Relaxed structures: ZnSe/Hg0.0625Zn0.9375Se on GaAs(001)

Each layer is strained to the substrate's lattice, and an alloy is one quasirandom cell.

A superlattice of the two layers (Hg2Se48Zn46), relaxed in r2SCAN:
96
Lattice="7.9917 0 0 0 7.9917 0 0 0 34.0593" pbc="T T T"
Zn 0 0 0.686
Zn 3.996 0 0.706
Zn 0 3.996 0.7
Zn 3.996 3.996 0.753
Se 1.992 0 2.108
Se 6 0 2.108
Se 1.984 3.996 2.13
Se 6.008 3.996 2.13
Zn 1.993 1.992 3.527
Zn 5.999 1.992 3.527
Zn 1.993 6 3.527
Zn 5.999 6 3.527
Se 0 1.996 4.938
Se 3.996 1.997 4.93
Se 0 5.996 4.938
Se 3.996 5.995 4.93
Zn 0 0 6.342
Zn 3.996 0 6.339
Zn 0 3.996 6.343
Zn 3.996 3.996 6.341
Se 1.996 0 7.746
Se 5.995 0 7.746
Se 1.997 3.996 7.753
Se 5.995 3.996 7.753
Zn 1.993 1.993 9.158
Zn 5.999 1.993 9.158
Zn 1.993 5.998 9.158
Zn 5.999 5.998 9.158
Se 0 1.991 10.576
Se 3.996 1.983 10.554
Se 0 6.001 10.576
Se 3.996 6.008 10.554
Zn 3.996 3.996 11.928
Zn 0 0 12
Zn 3.996 0 11.985
Zn 0 3.996 11.975
Se 2.005 0 13.408
Se 5.987 0 13.408
Se 2.023 3.996 13.352
Se 5.969 3.996 13.352
Zn 2.029 2.021 14.787
Zn 5.962 2.021 14.787
Zn 2.029 5.97 14.787
Zn 5.962 5.97 14.787
Se 0 2.124 16.127
Se 0 5.868 16.127
Se 3.996 2 16.249
Se 3.996 5.991 16.249
Hg 0 0 17.658
Zn 3.996 0 17.663
Zn 0 3.996 17.681
Zn 3.996 3.996 17.676
Se 1.997 3.996 19.099
Se 5.995 3.996 19.099
Se 2.114 0 19.204
Se 5.877 0 19.204
Zn 2.014 2.023 20.552
Zn 5.977 2.023 20.552
Zn 2.014 5.968 20.552
Zn 5.977 5.968 20.552
Se 0 1.998 21.946
Se 0 5.993 21.946
Se 3.996 2.008 21.976
Se 3.996 5.984 21.976
Zn 0 0 23.368
Zn 3.996 0 23.375
Zn 0 3.996 23.361
Zn 3.996 3.996 23.368
Se 1.998 0 24.792
Se 5.993 0 24.792
Se 2.009 3.996 24.761
Se 5.983 3.996 24.761
Zn 2.024 2.016 26.185
Zn 5.968 2.016 26.185
Zn 2.024 5.976 26.185
Zn 5.968 5.976 26.185
Se 0 2.117 27.534
Se 0 5.875 27.534
Se 3.996 1.997 27.64
Se 3.996 5.994 27.64
Hg 0 0 29.076
Zn 3.996 0 29.058
Zn 0 3.996 29.08
Zn 3.996 3.996 29.065
Se 2.001 3.996 30.493
Se 5.991 3.996 30.493
Se 2.123 0 30.611
Se 5.869 0 30.611
Zn 2.02 2.028 31.954
Zn 5.971 2.028 31.954
Zn 2.02 5.963 31.954
Zn 5.971 5.963 31.954
Se 0 2.005 33.336
Se 0 5.987 33.336
Se 3.996 2.023 33.389
Se 3.996 5.969 33.389
